Relaxed structures from a DFT study of EtOH adsorbed on θ-TaN(0001), with a full layer of NH in the places of the next N

They can include metastable forms and reference structures, such as a clean host or a free molecule. Learned potentials proposed many of the starting structures, and made any amorphous part.

A slab (C2H18N48OTa48), relaxed in r2SCAN+rVV10 with the first 36 atoms held:
117
Lattice="10.1499 0 0 -5.0749 8.79 0 0 0 32" pbc="T T F"
Ta 0 0 5
Ta 5.075 0 5
Ta 2.537 1.465 5
Ta 7.612 1.465 5
Ta 0 2.93 5
Ta 5.075 2.93 5
Ta -2.537 4.395 5
Ta 2.537 4.395 5
Ta 0 5.86 5
Ta 5.075 5.86 5
Ta -2.537 7.325 5
Ta 2.537 7.325 5
N 3.383 0 6.44
N 8.458 0 6.44
N 0.846 1.465 6.44
N 5.921 1.465 6.44
N -1.692 2.93 6.44
N 3.383 2.93 6.44
N 0.846 4.395 6.44
N 5.921 4.395 6.44
N -1.692 5.86 6.44
N 3.383 5.86 6.44
N -4.229 7.325 6.44
N 0.846 7.325 6.44
Ta 0 0 7.88
Ta 5.075 0 7.88
Ta 2.537 1.465 7.88
Ta 7.612 1.465 7.88
Ta 0 2.93 7.88
Ta 5.075 2.93 7.88
Ta -2.537 4.395 7.88
Ta 2.537 4.395 7.88
Ta 0 5.86 7.88
Ta 5.075 5.86 7.88
Ta -2.537 7.325 7.88
Ta 2.537 7.325 7.88
N 3.383 -0.001 9.312
N 8.457 -0.001 9.312
N 0.845 1.465 9.313
N 5.92 1.464 9.313
N -1.692 2.93 9.313
N 3.384 2.929 9.313
N 0.846 4.395 9.313
N 5.922 4.395 9.314
N -1.692 5.859 9.314
N 3.384 5.86 9.313
N 0.845 7.324 9.313
N 5.92 7.324 9.312
Ta 10.148 -0.001 10.769
Ta 2.537 1.464 10.769
Ta 7.611 1.464 10.769
Ta -0.002 2.93 10.77
Ta 5.075 2.929 10.771
Ta 2.538 4.394 10.769
Ta 7.612 4.394 10.775
Ta -0.001 5.857 10.77
Ta 5.076 5.858 10.771
Ta -2.539 7.323 10.769
Ta 2.537 7.323 10.77
Ta -0.002 8.787 10.769
N 3.381 -0.001 12.173
N 0.844 1.466 12.174
N 5.917 1.461 12.173
N 3.384 2.928 12.174
N 8.457 2.929 12.178
N 0.849 4.394 12.174
N 5.924 4.394 12.181
N -1.692 5.86 12.178
N 3.386 5.86 12.175
N 0.845 7.322 12.175
N 5.918 7.327 12.174
N 3.381 8.788 12.173
Ta 10.144 0.004 13.636
Ta 2.535 1.464 13.637
Ta 7.605 1.463 13.629
Ta 0 2.934 13.637
Ta 5.077 2.926 13.638
Ta 2.544 4.393 13.635
Ta 0.002 5.852 13.638
Ta 5.079 5.859 13.641
Ta -2.545 7.323 13.629
Ta 2.535 7.321 13.638
Ta -0.005 8.782 13.638
Ta -2.535 4.394 13.66
N 3.381 0 14.87
N 8.457 0.002 14.868
N 0.845 1.467 14.87
N 5.92 1.46 14.869
N 3.384 2.93 14.87
N 8.462 2.911 14.876
N 0.858 4.395 14.871
N 5.914 4.393 14.88
N -1.683 5.879 14.879
N 3.385 5.862 14.871
N -4.231 7.333 14.869
N 0.846 7.326 14.872
H 3.381 0.016 15.882
H 8.46 0.001 15.88
H 0.845 1.486 15.883
H 5.922 1.454 15.881
H 8.493 2.751 15.874
H 3.377 2.936 15.882
H 0.913 4.388 15.883
H 5.874 4.38 15.89
H 3.378 5.865 15.883
H -1.665 6.08 15.87
H 0.85 7.322 15.884
H -4.242 7.375 15.88
H -1.112 4.44 16.533
H -3.278 5.811 17.232
O -0.942 4.345 17.483
H 7.365 3.397 17.658
C -2.188 4.181 18.148
C -2.99 5.468 18.229
H -2.401 6.252 18.708
H 6.247 5.317 18.811
H -1.945 3.824 19.151

A slab (C2H18N48OTa48), relaxed in r2SCAN+rVV10 with the first 36 atoms held:
117
Lattice="10.1499 0 0 -5.0749 8.79 0 0 0 32" pbc="T T F"
Ta 0 0 5
Ta 5.075 0 5
Ta 2.537 1.465 5
Ta 7.612 1.465 5
Ta 0 2.93 5
Ta 5.075 2.93 5
Ta -2.537 4.395 5
Ta 2.537 4.395 5
Ta 0 5.86 5
Ta 5.075 5.86 5
Ta -2.537 7.325 5
Ta 2.537 7.325 5
N 3.383 0 6.44
N 8.458 0 6.44
N 0.846 1.465 6.44
N 5.921 1.465 6.44
N -1.692 2.93 6.44
N 3.383 2.93 6.44
N 0.846 4.395 6.44
N 5.921 4.395 6.44
N -1.692 5.86 6.44
N 3.383 5.86 6.44
N -4.229 7.325 6.44
N 0.846 7.325 6.44
Ta 0 0 7.88
Ta 5.075 0 7.88
Ta 2.537 1.465 7.88
Ta 7.612 1.465 7.88
Ta 0 2.93 7.88
Ta 5.075 2.93 7.88
Ta -2.537 4.395 7.88
Ta 2.537 4.395 7.88
Ta 0 5.86 7.88
Ta 5.075 5.86 7.88
Ta -2.537 7.325 7.88
Ta 2.537 7.325 7.88
N 3.383 0 9.313
N 8.458 -0.001 9.313
N 0.846 1.464 9.313
N 5.92 1.464 9.313
N -1.692 2.929 9.312
N 3.383 2.93 9.313
N 0.845 4.395 9.313
N 5.92 4.394 9.312
N -1.692 5.86 9.312
N 3.382 5.86 9.313
N -4.229 7.325 9.313
N 0.845 7.325 9.313
Ta 2.537 1.464 10.771
Ta 7.612 1.463 10.771
Ta -0.001 2.928 10.77
Ta 5.073 2.928 10.771
Ta 2.536 4.394 10.771
Ta 7.611 4.393 10.768
Ta -0.001 5.859 10.77
Ta 5.073 5.859 10.769
Ta -2.538 7.324 10.77
Ta 2.536 7.324 10.77
Ta -0.001 8.789 10.771
Ta 5.074 8.789 10.771
N 0.846 1.464 12.176
N 5.921 1.466 12.176
N 3.383 2.93 12.176
N 8.458 2.929 12.173
N 0.843 4.395 12.176
N 5.919 4.394 12.172
N -1.694 5.859 12.174
N 3.381 5.859 12.175
N -4.229 7.323 12.175
N 0.845 7.324 12.176
N -1.692 8.789 12.176
N 3.384 8.789 12.176
Ta 5.075 0 13.638
Ta 2.537 1.465 13.638
Ta 7.613 1.462 13.64
Ta 0 2.927 13.637
Ta 5.073 2.929 13.642
Ta 2.533 4.394 13.639
Ta 7.61 4.391 13.627
Ta -0.004 5.861 13.64
Ta 5.071 5.857 13.633
Ta -2.537 7.324 13.642
Ta 2.536 7.324 13.638
Ta -5.074 8.787 13.64
N 3.385 0.005 14.872
N 8.46 -0.001 14.875
N 0.847 1.466 14.873
N 5.923 1.467 14.875
N -1.691 2.934 14.869
N 3.383 2.933 14.874
N 0.843 4.395 14.873
N 5.924 4.4 14.866
N -1.695 5.855 14.864
N 3.383 5.862 14.871
N 0.847 7.327 14.873
N 5.919 7.32 14.871
H 3.392 0.015 15.883
H 8.465 0.004 15.886
H 0.848 1.477 15.885
H 5.924 1.474 15.887
H 3.387 2.944 15.886
H -1.685 2.982 15.88
H 0.835 4.403 15.885
H 5.979 4.462 15.875
H -1.754 5.778 15.871
H 3.398 5.865 15.883
H 0.856 7.326 15.885
H 5.906 7.287 15.882
H -2.83 7.666 17.567
H -1.137 7.197 17.734
O -2.677 5.062 17.833
H 7.254 4.207 18.211
C -2.077 7.315 18.276
C -2.503 6.004 18.893
H -1.944 8.075 19.048
H -3.442 6.13 19.447
H -1.74 5.648 19.597

A slab (C2H18N48OTa48), relaxed in rev-vdW-DF2 with the first 36 atoms held:
117
Lattice="10.1844 0 0 -5.0922 8.8199 0 0 0 32.1088" pbc="T T F"
Ta 0 0 5.017
Ta 5.092 0 5.017
Ta 2.546 1.47 5.017
Ta 7.638 1.47 5.017
Ta 0 2.94 5.017
Ta 5.092 2.94 5.017
Ta -2.546 4.41 5.017
Ta 2.546 4.41 5.017
Ta 0 5.88 5.017
Ta 5.092 5.88 5.017
Ta -2.546 7.35 5.017
Ta 2.546 7.35 5.017
N 3.394 0 6.462
N 8.487 0 6.462
N 0.849 1.47 6.462
N 5.941 1.47 6.462
N -1.698 2.94 6.462
N 3.395 2.94 6.462
N 0.849 4.41 6.462
N 5.941 4.41 6.462
N -1.698 5.88 6.462
N 3.394 5.88 6.462
N -4.243 7.35 6.462
N 0.849 7.35 6.462
Ta 0 0 7.907
Ta 5.092 0 7.907
Ta 2.546 1.47 7.907
Ta 7.638 1.47 7.907
Ta 0 2.94 7.907
Ta 5.092 2.94 7.907
Ta -2.546 4.41 7.907
Ta 2.546 4.41 7.907
Ta 0 5.88 7.907
Ta 5.092 5.88 7.907
Ta -2.546 7.35 7.907
Ta 2.546 7.35 7.907
N 3.395 0 9.345
N 8.487 0 9.344
N 0.848 1.47 9.345
N 5.94 1.469 9.345
N -1.697 2.939 9.344
N 3.394 2.94 9.345
N 0.848 4.411 9.345
N 5.941 4.41 9.344
N -1.697 5.88 9.345
N 3.395 5.88 9.344
N -4.243 7.35 9.345
N 0.848 7.349 9.345
Ta 0 -0.001 10.806
Ta 2.545 1.47 10.806
Ta 7.637 1.468 10.806
Ta -0.001 2.94 10.806
Ta 5.091 2.938 10.806
Ta -2.546 4.409 10.805
Ta 2.545 4.41 10.806
Ta -0.001 5.88 10.81
Ta 5.093 5.879 10.805
Ta -2.546 7.349 10.808
Ta 2.545 7.348 10.805
Ta -0.001 8.818 10.807
N 3.394 0.001 12.217
N 8.488 0 12.213
N 0.847 1.472 12.215
N 5.94 1.469 12.215
N 3.394 2.941 12.214
N 8.486 2.937 12.214
N 0.847 4.413 12.22
N 5.94 4.408 12.213
N -1.698 5.879 12.22
N 3.397 5.879 12.214
N -4.242 7.35 12.216
N 0.85 7.349 12.219
Ta 0.002 0 13.681
Ta 2.543 1.473 13.681
Ta 7.636 1.465 13.683
Ta -0.003 2.942 13.681
Ta 5.09 2.936 13.681
Ta 2.544 4.413 13.681
Ta 7.638 4.404 13.673
Ta -0.002 5.881 13.702
Ta 5.096 5.878 13.682
Ta 2.55 7.346 13.673
Ta -2.544 7.351 13.686
Ta -0.003 8.817 13.683
N 3.393 0.01 14.922
N 0.849 1.473 14.921
N 5.942 1.471 14.923
N 3.395 2.943 14.921
N 8.485 2.939 14.919
N 0.853 4.404 14.931
N 5.942 4.409 14.919
N -1.712 5.873 14.929
N 3.398 5.883 14.918
N 0.862 7.363 14.928
N 5.939 7.35 14.924
N 3.397 8.819 14.92
H 3.395 0.047 15.942
H 8.498 0.004 15.941
H 0.849 1.481 15.942
H 5.95 1.488 15.945
H -1.691 2.953 15.94
H 3.395 2.953 15.943
H 5.94 4.41 15.941
H -1.855 5.792 15.936
H 3.387 5.887 15.94
H 1.003 7.444 15.935
H 5.909 7.357 15.945
H 0.897 4.354 15.95
H -0.136 6.081 16.667
H -2.445 7.298 17.359
O 0.002 5.985 17.634
H -0.089 8.071 17.794
C -0.481 7.16 18.289
C -2.001 7.221 18.364
H -2.397 6.318 18.851
H -2.324 8.1 18.945
H -0.052 7.132 19.303

A slab (C2H18N48OTa48), relaxed in vdW-DF2 with the first 36 atoms held:
117
Lattice="10.427 0 0 -5.2135 9.03 0 0 0 32.8736" pbc="T T F"
Ta 0 0 5.137
Ta 5.214 0 5.137
Ta 2.606 1.505 5.137
Ta 7.82 1.505 5.137
Ta 0 3.01 5.137
Ta 5.214 3.01 5.137
Ta -2.606 4.515 5.137
Ta 2.606 4.515 5.137
Ta 0 6.02 5.137
Ta 5.213 6.02 5.137
Ta -2.606 7.525 5.137
Ta 2.606 7.525 5.137
N 3.475 0 6.616
N 8.689 0 6.616
N 0.869 1.505 6.616
N 6.083 1.505 6.616
N -1.738 3.01 6.616
N 3.475 3.01 6.616
N 0.869 4.515 6.616
N 6.083 4.515 6.616
N -1.738 6.02 6.616
N 3.475 6.02 6.616
N -4.345 7.525 6.616
N 0.869 7.525 6.616
Ta 0 0 8.095
Ta 5.214 0 8.095
Ta 2.606 1.505 8.095
Ta 7.82 1.505 8.095
Ta 0 3.01 8.095
Ta 5.214 3.01 8.095
Ta -2.606 4.515 8.095
Ta 2.606 4.515 8.095
Ta 0 6.02 8.095
Ta 5.213 6.02 8.095
Ta -2.606 7.525 8.095
Ta 2.606 7.525 8.095
N 3.475 0 9.566
N 8.689 0 9.566
N 0.868 1.505 9.566
N 6.082 1.504 9.566
N -1.738 3.009 9.566
N 3.475 3.01 9.566
N 0.868 4.515 9.567
N 6.082 4.514 9.566
N -1.738 6.02 9.567
N 3.475 6.019 9.566
N -4.344 7.525 9.566
N 0.868 7.524 9.566
Ta 0 -0.001 11.064
Ta 2.606 1.505 11.065
Ta 7.819 1.503 11.064
Ta -0.001 3.01 11.065
Ta 5.212 3.008 11.064
Ta -2.607 4.514 11.064
Ta 2.606 4.515 11.065
Ta -0.001 6.02 11.068
Ta 5.214 6.019 11.064
Ta -2.606 7.524 11.066
Ta 2.606 7.524 11.063
Ta -0.001 9.028 11.066
N 3.474 0.001 12.507
N 8.69 -0.001 12.504
N 0.868 1.506 12.506
N 6.082 1.503 12.506
N 3.475 3.011 12.506
N 8.688 3.007 12.505
N 0.867 4.517 12.51
N 6.081 4.513 12.505
N -1.739 6.019 12.509
N 3.477 6.019 12.505
N -4.344 7.524 12.507
N 0.87 7.524 12.509
Ta 0.002 -0.001 14.009
Ta 2.603 1.508 14.009
Ta 7.818 1.5 14.011
Ta -0.003 3.013 14.011
Ta 5.211 3.006 14.01
Ta 2.604 4.517 14.009
Ta 7.82 4.509 14.002
Ta -0.003 6.021 14.026
Ta 5.217 6.018 14.01
Ta -2.604 7.526 14.013
Ta 2.609 7.521 14.002
Ta -0.004 9.026 14.012
N 3.474 0.009 15.261
N 8.691 -0.001 15.257
N 0.869 1.508 15.259
N 6.084 1.505 15.262
N 3.475 3.013 15.259
N 8.687 3.009 15.257
N 0.872 4.511 15.269
N 6.083 4.514 15.257
N -1.752 6.013 15.266
N 3.478 6.022 15.256
N 0.882 7.535 15.264
N 6.081 7.525 15.262
H 3.468 0.039 16.276
H 8.695 0 16.274
H 0.868 1.513 16.276
H 6.091 1.518 16.279
H -1.736 3.017 16.274
H 3.475 3.021 16.276
H 0.909 4.472 16.285
H 6.082 4.515 16.275
H -1.868 5.953 16.273
H 3.47 6.027 16.273
H 6.06 7.529 16.279
H 0.991 7.589 16.272
H -0.167 6.247 17.232
H -2.509 7.449 17.82
O -0.002 6.242 18.191
H -0.178 8.336 18.19
C -2.073 7.474 18.823
C -0.541 7.469 18.759
H -2.428 8.381 19.322
H -2.433 6.607 19.38
H -0.117 7.526 19.762
